Relaxed point defects in ZnAl2Te2Se2 (C2)

Each is one defect in a periodic cell, named by the atoms that it adds and removes. Nearby atoms may have rearranged, and its site needn't be the most stable one. Unless it was free, the lattice is the bulk crystal's, which may come from another functional.

Zn in place of one Al atom (Al31Se32Te32Zn17, charge -1), relaxed in r2SCAN+rVV10:
112
Lattice="8.3371 -11.2512 -8.0716 -8.3371 -11.2512 8.0716 -0.0349 0 -16.1852" pbc="T T T"
Zn 4.137 -11.206 -20.214
Te 6.238 -9.652 -20.061
Al 6.231 -13.829 -18.186
Se 4.148 -12.625 -18.154
Al 2.054 -8.208 -18.201
Se 4.133 -6.995 -18.237
Te 2.027 -15.245 -16.338
Te 6.207 -9.641 -16.313
Te 2.031 -4.017 -16.321
Zn -0.035 -16.848 -16.179
Zn 4.098 -16.783 -16.175
Al 4.147 -11.242 -16.169
Te 2.077 -9.649 -16.035
Se -0.018 -18.275 -14.165
Al 2.079 -13.856 -14.185
Se 4.153 -12.617 -14.185
Se -0.04 -6.997 -14.201
Al -2.08 -19.424 -14.139
Se -0.008 -12.631 -14.123
Se 4.154 -6.998 -14.111
Se -0.024 -1.368 -14.125
Te -2.129 -15.271 -12.291
Te 2.044 -9.64 -12.274
Te -2.14 -4.012 -12.286
Zn -0.03 -16.867 -12.174
Al -0.032 -22.486 -12.137
Al 4.142 -16.861 -12.132
Al -0.017 -11.243 -12.149
Zn 4.163 -11.198 -12.136
Zn -0.032 -5.572 -12.135
Te 2.075 -15.278 -12.001
Te -2.088 -9.652 -12.004
Te 6.268 -9.639 -11.979
Te 2.086 -4.019 -11.989
Se -0.031 -12.617 -10.155
Se -4.222 -6.983 -10.166
Se -0.021 -1.371 -10.154
Al 2.062 -19.455 -10.108
Se -0.02 -18.253 -10.073
Al -2.11 -13.837 -10.125
Al 6.245 -13.826 -10.102
Se -4.19 -12.623 -10.089
Se 4.167 -12.612 -10.062
Al 2.075 -8.193 -10.111
Se -0.015 -6.995 -10.074
Se 4.153 -6.986 -10.139
Te 2.041 -15.272 -8.228
Te -2.133 -9.639 -8.236
Te 6.228 -9.623 -8.201
Te 2.048 -4.014 -8.235
Zn -0.019 -22.452 -8.092
Al -0.018 -16.878 -8.092
Zn -4.191 -16.829 -8.101
Zn 4.153 -16.829 -8.082
Al -4.209 -11.227 -8.111
Zn -0.019 -11.197 -8.091
Al 4.173 -11.226 -8.074
Al -0.017 -5.6 -8.093
Te -2.079 -15.273 -7.957
Te -6.264 -9.625 -7.983
Te 2.096 -9.639 -7.947
Te -2.084 -4.015 -7.949
Al -2.096 -19.455 -6.075
Se -0.015 -18.251 -6.11
Al -6.28 -13.826 -6.082
Al 2.076 -13.837 -6.059
Se -4.202 -12.611 -6.122
Se 4.154 -12.621 -6.096
Al -2.11 -8.193 -6.072
Se -0.021 -6.994 -6.111
Se -0.004 -12.619 -6.03
Se -4.188 -6.987 -6.046
Se 4.188 -6.985 -6.019
Se -0.013 -1.373 -6.03
Te -2.111 -15.277 -4.183
Te 2.051 -9.651 -4.179
Te -6.304 -9.64 -4.204
Te -2.122 -4.018 -4.194
Al -4.177 -16.86 -4.054
Al -0.003 -22.485 -4.048
Zn -0.007 -16.867 -4.007
Al 4.162 -16.857 -4.031
Zn -4.199 -11.199 -4.047
Al -0.02 -11.243 -4.036
Zn -0.005 -5.573 -4.049
Te 2.092 -15.271 -3.893
Te -2.081 -9.641 -3.909
Te 2.104 -4.013 -3.898
Se -0.027 -12.629 -2.061
Se -4.189 -6.997 -2.073
Se -0.011 -1.367 -2.059
Al 2.045 -19.422 -2.043
Se -0.017 -18.273 -2.015
Al -2.113 -13.858 -1.998
Se -4.188 -12.62 -2
Se 0.004 -6.998 -1.984
Te -2.113 -9.649 -0.148
Zn -0.002 -22.433 0.001
Zn -4.135 -16.783 -0.009
Al -4.182 -11.243 -0.016
Zn -0.001 -11.216 0.001
Al 0 -5.612 0
Te -6.243 -9.642 0.129
Te -2.067 -4.018 0.137
Te -2.064 -15.246 0.157
Al -6.265 -13.829 2.003
Se -4.184 -12.622 1.971
Al -2.089 -8.208 2.018
Se -4.169 -6.997 2.053
Te -6.276 -9.649 3.879
Al -4.163 -16.857 4.031
Zn -4.175 -11.204 4.032

One Zn vacancy (Al32Se32Te32Zn15, charge -2), relaxed in r2SCAN+rVV10:
111
Lattice="8.3371 -11.2512 -8.0716 -8.3371 -11.2512 8.0716 -0.0349 0 -16.1852" pbc="T T T"
Zn 4.174 -11.199 -20.24
Te 6.265 -9.644 -20.061
Al 6.241 -13.846 -18.195
Se 4.158 -12.629 -18.161
Se 4.119 -6.983 -18.234
Al 2.067 -19.558 -18.125
Te 2.031 -15.295 -16.321
Te 6.21 -9.641 -16.318
Te 2.024 -3.984 -16.279
Zn 4.139 -16.872 -16.184
Al 4.153 -11.244 -16.181
Te 2.082 -9.652 -16.044
Se -0.066 -18.271 -14.202
Al 2.066 -13.849 -14.161
Se 4.136 -12.619 -14.192
Al -2.115 -8.202 -14.162
Se -0.039 -6.987 -14.208
Se -0.014 -12.628 -14.124
Se 4.159 -6.995 -14.113
Se -0.013 -1.341 -14.095
Te -2.144 -15.278 -12.278
Te 2.044 -9.648 -12.279
Te -2.128 -4.018 -12.304
Zn -0.034 -16.847 -12.169
Al -0.028 -0.05 -12.154
Al -0.022 -11.237 -12.138
Zn 4.174 -11.197 -12.106
Al -4.189 -5.617 -12.131
Zn -0.008 -5.567 -12.136
Al 4.153 -5.636 -12.109
Te 2.083 -15.289 -11.998
Te -2.096 -9.657 -12.007
Te 6.286 -9.649 -11.984
Te 2.111 -4.04 -11.977
Al 6.3 -13.762 -10.156
Se -0.028 -12.626 -10.16
Se -4.209 -7.022 -10.173
Al 2.071 -19.471 -10.117
Se -0.005 -18.243 -10.075
Al -2.124 -13.818 -10.121
Se -4.185 -12.605 -10.07
Se 4.162 -12.623 -10.069
Al 2.076 -8.223 -10.099
Se -0.005 -7.006 -10.078
Se 4.171 -7.037 -10.137
Se -0.026 -1.38 -10.118
Te 2.052 -15.269 -8.226
Te 6.398 -9.793 -8.183
Te -2.143 -9.671 -8.235
Te 2.058 -4.046 -8.222
Zn -0.016 -22.461 -8.092
Al -0.016 -16.859 -8.092
Zn -4.226 -16.803 -8.097
Zn 4.192 -16.803 -8.088
Al -4.297 -11.174 -8.079
Zn -0.017 -11.191 -8.092
Al 4.264 -11.175 -8.106
Al -0.017 -5.626 -8.092
Te -2.085 -15.27 -7.959
Te -6.431 -9.793 -8.002
Te 2.11 -9.671 -7.95
Te -2.092 -4.046 -7.963
Al -2.105 -19.471 -6.068
Se -0.028 -18.243 -6.11
Al 2.09 -13.818 -6.064
Se -4.195 -12.623 -6.115
Se 4.152 -12.605 -6.115
Al -2.109 -8.223 -6.086
Se -0.028 -7.007 -6.107
Se -0.007 -1.38 -6.067
Al -6.332 -13.762 -6.028
Se -0.005 -12.626 -6.024
Se -4.204 -7.037 -6.047
Se 4.176 -7.022 -6.012
Te -2.116 -15.289 -4.188
Te 2.063 -9.657 -4.177
Te -6.319 -9.649 -4.201
Te -2.143 -4.04 -4.207
Zn -4.208 -11.198 -4.078
Al -4.186 -5.636 -4.075
Al 4.155 -5.617 -4.053
Zn 0.001 -16.847 -4.016
Al -0.011 -11.237 -4.047
Zn -0.024 -5.567 -4.049
Al -0.005 -0.05 -4.03
Te 2.11 -15.278 -3.906
Te -2.078 -9.648 -3.906
Te 2.095 -4.018 -3.881
Se -0.019 -12.628 -2.061
Se -4.192 -6.995 -2.071
Se -0.019 -1.341 -2.089
Se 0.033 -18.271 -1.982
Al -2.1 -13.849 -2.024
Se -4.17 -12.618 -1.993
Al 2.082 -8.202 -2.022
Se 0.006 -6.987 -1.976
Te -2.115 -9.652 -0.141
Zn -4.173 -16.873 -0.001
Al 0 -16.903 0
Al -4.186 -11.244 -0.003
Zn 0.001 -11.205 0
Al 0.001 -5.577 0.001
Te -2.065 -15.295 0.136
Te -6.244 -9.641 0.133
Te -2.057 -3.984 0.094
Al -2.1 -19.558 1.941
Al -6.274 -13.846 2.01
Se -4.191 -12.629 1.977
Se -4.152 -6.983 2.049
Te -6.299 -9.644 3.876
Zn -4.208 -11.199 4.056
